Relaxed structures: Pnnm FeP2(001) on Fm-3m ZrO2(110)

2 cells of FeP2(001) on 3 of ZrO2(110), with [100] along [001]; the film is strained by +3.3% and −4.1% in the plane and −0.5% along its normal. The learned potential PET-MAD placed the film on the substrate, for up to three pairs of terminations. DFT then relaxed up to 6 Å on each side of the interface, with the rest of the substrate held and the rest of the film rigid, and the same atoms of each slab alone.

The interface (34 Fe, 66 O, 68 P and 33 Zr atoms), relaxed in r2SCAN+rVV10:
201
Lattice="0 5.0807 0 -10.7778 0 0 0 0 56" pbc="T T F"
O -8.981 1.227 7.345
O -5.389 1.227 7.345
O -1.796 1.227 7.345
O -8.982 3.863 7.344
O -5.389 3.863 7.344
O -1.797 3.863 7.344
Zr -7.184 5.079 7.608
Zr -3.592 5.079 7.608
Zr 0.001 5.079 7.608
Zr -8.98 2.539 8.999
Zr -5.387 2.539 8.999
Zr -1.795 2.539 8.999
O -7.184 1.272 9.181
O -3.592 1.272 9.181
O 0.001 1.272 9.181
O -10.776 3.796 9.18
O -7.184 3.796 9.18
O -3.591 3.796 9.18
Zr -7.186 0 11.048
Zr -3.593 0 11.048
Zr 0 0 11.048
O -8.981 1.271 10.975
O -5.388 1.271 10.975
O -1.796 1.271 10.975
O -8.981 3.819 10.975
O -5.389 3.819 10.975
O -1.796 3.819 10.975
O -7.185 1.27 12.764
O -3.593 1.27 12.764
O 0 1.27 12.764
Zr -8.982 2.54 12.764
Zr -5.389 2.54 12.764
Zr -1.796 2.54 12.764
O -7.185 3.811 12.764
O -3.593 3.811 12.764
O 0 3.811 12.764
Zr -7.185 0 14.56
Zr -3.593 0 14.56
Zr 0 0 14.56
O -8.982 1.27 14.56
O -5.389 1.27 14.56
O -1.796 1.27 14.56
O -8.982 3.811 14.56
O -5.389 3.811 14.56
O -1.796 3.811 14.56
O -7.185 1.27 16.356
O -3.593 1.27 16.356
O 0 1.27 16.356
Zr -8.982 2.54 16.356
Zr -5.389 2.54 16.356
Zr -1.796 2.54 16.356
O -7.185 3.811 16.356
O -3.593 3.811 16.356
O 0 3.811 16.356
Zr -7.185 0 18.152
Zr -3.593 0 18.152
Zr 0 0 18.152
O -8.982 1.27 18.152
O -5.389 1.27 18.152
O -1.796 1.27 18.152
O -8.982 3.811 18.152
O -5.389 3.811 18.152
O -1.796 3.811 18.152
O -7.185 1.27 19.949
O -3.593 1.27 19.949
O 0 1.27 19.949
Zr -8.982 2.54 19.949
Zr -5.389 2.54 19.949
Zr -1.796 2.54 19.949
O -7.185 3.811 19.949
O -3.593 3.811 19.949
O 0 3.811 19.949
O -5.373 1.188 21.649
Zr -7.188 0.019 21.727
O -1.661 3.673 21.75
O -9.075 3.791 21.746
Zr -3.615 5.075 21.713
O -1.869 1.158 21.815
O -8.901 1.271 21.793
O -5.438 3.734 21.789
Zr -0.046 5.016 21.762
O -3.467 3.827 23.375
O -10.73 1.277 23.49
Zr -5.362 2.571 23.54
O -7.35 3.848 23.519
O -3.755 1.247 23.595
O -6.99 1.275 23.562
Zr -9.007 2.515 23.565
Zr -1.836 2.39 23.672
O -0.028 3.773 23.788
O -5.393 3.961 25.039
O -1.725 0.728 25.116
O -8.843 1.206 25.215
Zr -3.563 4.927 25.223
Zr -7.193 5.008 25.235
Zr -10.565 0.085 25.367
O -2.662 3.117 25.469
O -8.861 3.772 25.595
O -5.413 1.378 25.688
P -4.939 1.922 27.2
Fe -2.914 2.829 27.318
Fe -8.362 2.986 27.29
P -0.904 3.705 27.383
P -10.361 2.018 27.455
P -6.341 3.678 27.534
P -3.616 4.498 28.516
Fe -5.638 0.337 28.627
P -2.258 1.194 28.594
P -7.628 1.25 28.585
P -9.014 4.553 28.646
Fe -0.233 0.316 28.658
P -10.332 1.986 30
P -4.923 1.965 29.997
Fe -8.322 2.869 29.992
Fe -2.948 2.853 30.002
P -6.321 3.722 30.02
P -0.952 3.75 29.997
Fe -5.633 0.314 31.323
Fe -0.241 0.324 31.338
P -7.631 1.207 31.342
P -2.25 1.203 31.323
P -9.022 4.523 31.347
P -3.625 4.509 31.319
P -10.332 1.978 32.682
P -4.943 1.978 32.682
Fe -8.326 2.861 32.686
Fe -2.937 2.861 32.686
P -6.318 3.744 32.685
P -0.929 3.744 32.685
Fe -5.63 0.318 34.033
Fe -0.241 0.318 34.033
P -7.64 1.207 34.035
P -2.251 1.207 34.035
P -9.013 4.513 34.034
P -3.624 4.513 34.034
P -10.332 1.978 35.38
P -4.943 1.978 35.38
Fe -8.326 2.861 35.384
Fe -2.937 2.861 35.384
P -6.318 3.744 35.383
P -0.929 3.744 35.383
Fe -5.63 0.318 36.731
Fe -0.241 0.318 36.731
P -7.64 1.207 36.733
P -2.251 1.207 36.733
P -9.013 4.513 36.732
P -3.624 4.513 36.732
P -10.332 1.978 38.078
P -4.943 1.978 38.078
Fe -8.326 2.861 38.082
Fe -2.937 2.861 38.082
P -6.318 3.744 38.081
P -0.929 3.744 38.081
Fe -5.63 0.318 39.429
Fe -0.241 0.318 39.429
P -7.64 1.207 39.431
P -2.251 1.207 39.431
P -9.013 4.513 39.43
P -3.624 4.513 39.43
P -10.332 1.978 40.776
P -4.943 1.978 40.776
Fe -8.326 2.861 40.78
Fe -2.937 2.861 40.78
P -6.318 3.744 40.779
P -0.929 3.744 40.779
Fe -5.63 0.318 42.127
Fe -0.241 0.318 42.127
P -7.64 1.207 42.129
P -2.251 1.207 42.129
P -9.013 4.513 42.128
P -3.624 4.513 42.128
P -10.332 1.978 43.474
P -4.943 1.978 43.474
Fe -8.326 2.861 43.478
Fe -2.937 2.861 43.478
P -6.318 3.744 43.477
P -0.929 3.744 43.477
Fe -5.63 0.319 44.808
Fe -0.241 0.319 44.808
P -7.64 1.204 44.815
P -2.251 1.204 44.815
P -9.012 4.516 44.813
P -3.623 4.516 44.813
P -10.324 1.979 46.141
P -4.935 1.979 46.141
Fe -8.324 2.859 46.12
Fe -2.935 2.859 46.12
P -6.323 3.743 46.145
P -0.934 3.743 46.145
Fe -5.63 0.318 47.508
Fe -0.241 0.318 47.508
P -7.632 1.198 47.54
P -2.243 1.198 47.54
P -9.017 4.521 47.537
P -3.628 4.521 47.537
P -10.287 2.013 48.708
P -4.899 2.013 48.708
Fe -8.324 2.859 48.706
Fe -2.935 2.859 48.706
P -6.36 3.708 48.713
P -0.971 3.708 48.713

The strained slab of Pnnm FeP2(001) alone (34 Fe and 68 P atoms), relaxed in r2SCAN+rVV10:
102
Lattice="0 5.0807 0 -10.7778 0 0 0 0 34.56" pbc="T T F"
P -10.285 2.039 6.565
P -4.896 2.039 6.565
Fe -8.314 2.879 6.584
Fe -2.925 2.879 6.584
P -6.343 3.719 6.566
P -0.954 3.719 6.566
Fe -5.619 0.339 7.825
Fe -0.231 0.339 7.825
P -7.618 1.234 7.818
P -2.229 1.234 7.818
P -9.01 4.525 7.818
P -3.621 4.525 7.818
P -10.314 1.996 9.185
P -4.926 1.996 9.185
Fe -8.314 2.879 9.212
Fe -2.925 2.879 9.212
P -6.313 3.762 9.185
P -0.924 3.762 9.185
Fe -5.619 0.339 10.532
Fe -0.23 0.339 10.532
P -7.62 1.223 10.539
P -2.231 1.223 10.539
P -9.007 4.536 10.538
P -3.618 4.536 10.538
P -10.321 1.996 11.882
P -4.932 1.996 11.882
Fe -8.315 2.879 11.885
Fe -2.926 2.879 11.885
P -6.307 3.762 11.884
P -0.918 3.762 11.884
Fe -5.619 0.337 13.233
Fe -0.23 0.337 13.233
P -7.629 1.225 13.234
P -2.24 1.225 13.234
P -9.002 4.531 13.233
P -3.613 4.531 13.233
P -10.321 1.996 14.58
P -4.932 1.996 14.58
Fe -8.315 2.879 14.584
Fe -2.926 2.879 14.584
P -6.307 3.762 14.582
P -0.918 3.762 14.582
Fe -5.619 0.337 15.931
Fe -0.23 0.337 15.931
P -7.629 1.225 15.932
P -2.24 1.225 15.932
P -9.002 4.531 15.931
P -3.613 4.531 15.931
P -10.321 1.996 17.278
P -4.932 1.996 17.278
Fe -8.315 2.879 17.282
Fe -2.926 2.879 17.282
P -6.307 3.762 17.28
P -0.918 3.762 17.28
Fe -5.619 0.337 18.629
Fe -0.23 0.337 18.629
P -7.629 1.225 18.63
P -2.24 1.225 18.63
P -9.002 4.531 18.63
P -3.613 4.531 18.63
P -10.321 1.996 19.976
P -4.932 1.996 19.976
Fe -8.315 2.879 19.98
Fe -2.926 2.879 19.98
P -6.307 3.762 19.978
P -0.918 3.762 19.978
Fe -5.619 0.337 21.327
Fe -0.23 0.337 21.327
P -7.629 1.225 21.328
P -2.24 1.225 21.328
P -9.002 4.531 21.328
P -3.613 4.531 21.328
P -10.321 1.996 22.674
P -4.932 1.996 22.674
Fe -8.315 2.879 22.678
Fe -2.926 2.879 22.678
P -6.307 3.762 22.676
P -0.918 3.762 22.676
Fe -5.619 0.337 24.008
Fe -0.23 0.337 24.008
P -7.629 1.222 24.015
P -2.24 1.222 24.015
P -9.001 4.535 24.013
P -3.612 4.535 24.013
P -10.313 1.997 25.34
P -4.924 1.997 25.34
Fe -8.313 2.878 25.32
Fe -2.924 2.878 25.32
P -6.312 3.762 25.345
P -0.923 3.762 25.345
Fe -5.619 0.337 26.708
Fe -0.23 0.337 26.708
P -7.621 1.217 26.739
P -2.232 1.217 26.739
P -9.006 4.54 26.737
P -3.617 4.54 26.737
P -10.277 2.031 27.908
P -4.888 2.031 27.908
Fe -8.313 2.878 27.905
Fe -2.924 2.878 27.905
P -6.349 3.726 27.913
P -0.96 3.726 27.913
